Relaxed structures: Fm-3m TiN(100) on Fd-3m TiW(100) [bcc (100)]

9 cells of TiN(100) on 4 of TiW(100), with [01-1] along [011]; the film is strained by −0.1% and −0.1% in the plane and +0.3% along its normal. The learned potential PET-MAD placed the film on the substrate, for up to three pairs of terminations. DFT then relaxed up to 6 Å on each side of the interface, with the rest of the substrate held and the rest of the film rigid, and the same atoms of each slab alone.

The interface (54 N, 86 Ti and 32 W atoms), relaxed in r2SCAN+rVV10:
172
Lattice="8.9677 0 0 0 8.9677 0 0 0 38.4" pbc="T T F"
Ti 2.248 0.001 7.322
Ti 6.732 0.001 7.322
Ti 2.248 4.485 7.322
Ti 6.732 4.485 7.322
W 4.483 2.241 7.57
W 8.967 2.241 7.57
W 4.483 6.725 7.57
W 8.967 6.725 7.57
Ti 2.242 2.241 8.901
Ti 6.726 2.241 8.901
W 0 4.483 8.921
W 4.484 4.483 8.921
Ti 2.242 6.724 8.901
Ti 6.726 6.724 8.901
W 0 8.966 8.921
W 4.484 8.966 8.921
W 2.242 -0.001 10.53
W 6.726 -0.001 10.53
Ti 4.481 2.242 10.491
Ti 8.965 2.242 10.491
W 2.242 4.483 10.53
W 6.726 4.483 10.53
Ti 4.481 6.726 10.491
Ti 8.965 6.726 10.491
Ti 0 0 12.099
Ti 4.484 0 12.099
W 2.242 2.242 12.099
W 6.726 2.242 12.099
Ti 0 4.484 12.099
Ti 4.484 4.484 12.099
W 2.242 6.726 12.099
W 6.726 6.726 12.099
W 0 2.243 13.621
W 4.484 2.243 13.635
W 0 6.727 13.607
W 4.484 6.727 13.637
Ti 2.213 4.51 13.674
Ti 6.754 4.51 13.674
Ti 2.213 8.944 13.674
Ti 6.754 8.944 13.674
W 4.483 0.001 15.201
Ti 2.213 2.244 15.214
Ti 6.754 2.244 15.214
W 4.483 4.489 15.202
W 0 4.539 15.296
W 8.967 8.918 15.296
Ti 2.006 6.729 15.408
Ti 6.959 6.729 15.409
Ti 0 2.247 16.616
Ti 4.482 2.246 16.644
Ti 4.482 6.731 16.652
W 2.243 4.532 16.856
W 6.723 4.532 16.856
W 2.242 8.927 16.857
W 6.723 8.927 16.856
W 2.432 2.245 18.266
W 6.533 2.247 18.263
Ti 8.965 6.734 18.313
Ti 4.482 0.334 18.438
Ti 4.483 4.162 18.439
W 2.733 6.73 18.361
W 6.231 6.731 18.361
Ti 8.965 0.677 18.454
Ti 8.967 3.822 18.453
N 3.046 0.799 20.325
N 5.916 0.798 20.328
N 3.046 3.703 20.33
N 5.916 3.704 20.331
N 8.965 6.734 20.386
N 8.964 0.748 20.493
N 8.965 3.752 20.492
Ti 1.557 5.177 20.49
Ti 7.404 5.177 20.49
N 2.982 6.734 20.485
N 5.98 6.734 20.486
Ti 1.558 8.291 20.489
Ti 7.404 8.291 20.49
Ti 4.481 2.25 20.599
Ti 4.481 5.334 20.646
Ti 4.481 8.133 20.646
Ti 1.416 2.251 20.651
Ti 7.545 2.251 20.651
Ti 8.964 6.735 22.533
Ti 8.964 0.721 22.607
Ti 2.998 0.762 22.625
Ti 5.963 0.762 22.626
N 4.48 2.251 22.622
Ti 2.998 3.739 22.625
Ti 5.963 3.739 22.625
Ti 8.964 3.78 22.607
N 1.494 5.24 22.574
N 4.481 5.235 22.645
N 7.467 5.24 22.574
Ti 2.946 6.735 22.612
Ti 6.015 6.735 22.613
N 1.494 8.229 22.574
N 4.48 8.234 22.645
N 7.467 8.229 22.574
N 1.498 2.251 22.652
N 7.463 2.251 22.652
N 2.982 0.749 24.723
N 5.98 0.748 24.723
N 8.965 0.754 24.726
Ti 1.496 2.251 24.709
Ti 4.481 2.251 24.702
Ti 7.466 2.251 24.709
N 8.965 3.748 24.727
N 2.982 3.753 24.724
N 5.98 3.753 24.724
Ti 1.483 5.249 24.7
Ti 4.481 5.234 24.707
Ti 7.479 5.249 24.7
N 2.983 6.735 24.72
N 5.979 6.734 24.721
N 8.965 6.735 24.696
Ti 1.483 8.22 24.7
Ti 4.481 8.235 24.707
Ti 7.479 8.22 24.7
Ti 2.985 0.757 26.832
Ti 5.975 0.757 26.832
Ti 8.964 0.757 26.832
N 1.493 2.25 26.803
N 4.482 2.25 26.803
N 7.471 2.25 26.803
Ti 2.985 3.746 26.832
Ti 5.975 3.746 26.832
Ti 8.964 3.746 26.832
N 1.493 5.239 26.803
N 4.482 5.239 26.803
N 7.471 5.239 26.803
Ti 2.985 6.735 26.832
Ti 5.975 6.735 26.832
Ti 8.964 6.735 26.832
N 1.493 8.229 26.803
N 4.482 8.229 26.803
N 7.471 8.229 26.803
N 2.988 0.755 28.933
N 5.977 0.755 28.933
N 8.966 0.755 28.933
Ti 1.491 2.25 28.913
Ti 4.481 2.25 28.913
Ti 7.47 2.25 28.913
N 2.988 3.744 28.933
N 5.977 3.744 28.933
N 8.966 3.744 28.933
Ti 1.491 5.239 28.913
Ti 4.481 5.239 28.913
Ti 7.47 5.239 28.913
N 2.988 6.734 28.933
N 5.977 6.734 28.933
N 8.966 6.734 28.933
Ti 1.491 8.228 28.913
Ti 4.481 8.228 28.913
Ti 7.47 8.228 28.913
Ti 2.988 0.755 30.916
Ti 5.977 0.755 30.916
Ti 8.967 0.755 30.916
Ti 2.988 3.744 30.916
Ti 5.977 3.744 30.916
Ti 8.967 3.744 30.916
Ti 2.988 6.733 30.916
Ti 5.977 6.733 30.916
Ti 8.967 6.733 30.916
N 1.495 2.251 31.099
N 4.484 2.251 31.099
N 7.473 2.251 31.099
N 1.495 5.24 31.099
N 4.484 5.24 31.099
N 7.473 5.24 31.099
N 1.495 8.23 31.099
N 4.484 8.23 31.099
N 7.473 8.23 31.099

The strained slab of Fm-3m TiN(100) alone (54 N and 54 Ti atoms), relaxed in r2SCAN+rVV10:
108
Lattice="8.9677 0 0 0 8.9677 0 0 0 24" pbc="T T F"
N 2.985 0.759 6.694
N 5.974 0.759 6.694
N 8.963 0.759 6.694
N 2.985 3.748 6.694
N 5.974 3.748 6.694
N 8.963 3.749 6.694
N 2.985 6.738 6.694
N 5.974 6.738 6.694
N 8.963 6.738 6.694
Ti 1.49 2.254 6.864
Ti 4.48 2.254 6.864
Ti 7.469 2.254 6.864
Ti 1.49 5.243 6.864
Ti 4.479 5.243 6.864
Ti 7.469 5.243 6.864
Ti 1.49 8.232 6.864
Ti 4.479 8.232 6.864
Ti 7.469 8.232 6.864
N 1.49 2.254 8.831
N 4.48 2.254 8.831
N 7.468 2.254 8.831
N 1.49 5.243 8.831
N 4.479 5.243 8.831
N 7.469 5.243 8.831
N 1.49 8.232 8.831
N 4.479 8.233 8.831
N 7.469 8.233 8.831
Ti 2.984 0.759 8.893
Ti 5.974 0.759 8.893
Ti 8.964 0.76 8.893
Ti 2.985 3.748 8.893
Ti 5.974 3.749 8.893
Ti 8.963 3.748 8.893
Ti 2.985 6.738 8.893
Ti 5.974 6.737 8.893
Ti 8.963 6.738 8.893
Ti 1.49 2.254 10.936
Ti 4.479 2.254 10.936
Ti 7.469 2.254 10.936
Ti 1.49 5.243 10.936
Ti 4.48 5.243 10.936
Ti 7.469 5.243 10.936
Ti 1.49 8.232 10.936
Ti 4.479 8.232 10.936
Ti 7.469 8.233 10.936
N 2.985 0.759 10.982
N 5.974 0.759 10.982
N 8.963 0.759 10.982
N 2.985 3.749 10.982
N 5.974 3.749 10.982
N 8.963 3.749 10.982
N 2.985 6.738 10.982
N 5.974 6.738 10.982
N 8.963 6.738 10.982
N 1.491 2.253 13.045
N 4.481 2.253 13.045
N 7.47 2.253 13.045
N 1.491 5.243 13.045
N 4.481 5.243 13.045
N 7.47 5.243 13.045
N 1.491 8.232 13.045
N 4.481 8.232 13.045
N 7.47 8.232 13.045
Ti 2.984 0.76 13.075
Ti 5.973 0.76 13.075
Ti 8.962 0.76 13.075
Ti 2.984 3.749 13.075
Ti 5.973 3.749 13.075
Ti 8.962 3.749 13.075
Ti 2.984 6.738 13.075
Ti 5.973 6.738 13.075
Ti 8.962 6.738 13.075
N 2.986 0.758 15.176
N 5.976 0.758 15.176
N 8.965 0.758 15.176
Ti 1.49 2.253 15.155
Ti 4.479 2.253 15.155
Ti 7.468 2.253 15.155
N 2.986 3.748 15.176
N 5.976 3.748 15.176
N 8.965 3.748 15.176
Ti 1.49 5.242 15.155
Ti 4.479 5.242 15.155
Ti 7.468 5.242 15.155
N 2.986 6.737 15.176
N 5.976 6.737 15.176
N 8.965 6.737 15.176
Ti 1.49 8.231 15.155
Ti 4.479 8.231 15.155
Ti 7.468 8.231 15.155
Ti 2.987 0.758 17.158
Ti 5.976 0.758 17.158
Ti 8.965 0.758 17.158
Ti 2.987 3.747 17.158
Ti 5.976 3.747 17.158
Ti 8.965 3.747 17.158
Ti 2.987 6.736 17.158
Ti 5.976 6.736 17.158
Ti 8.965 6.736 17.158
N 1.493 2.254 17.342
N 4.482 2.254 17.342
N 7.472 2.254 17.342
N 1.493 5.244 17.342
N 4.482 5.244 17.342
N 7.472 5.244 17.342
N 1.493 8.233 17.342
N 4.482 8.233 17.342
N 7.472 8.233 17.342
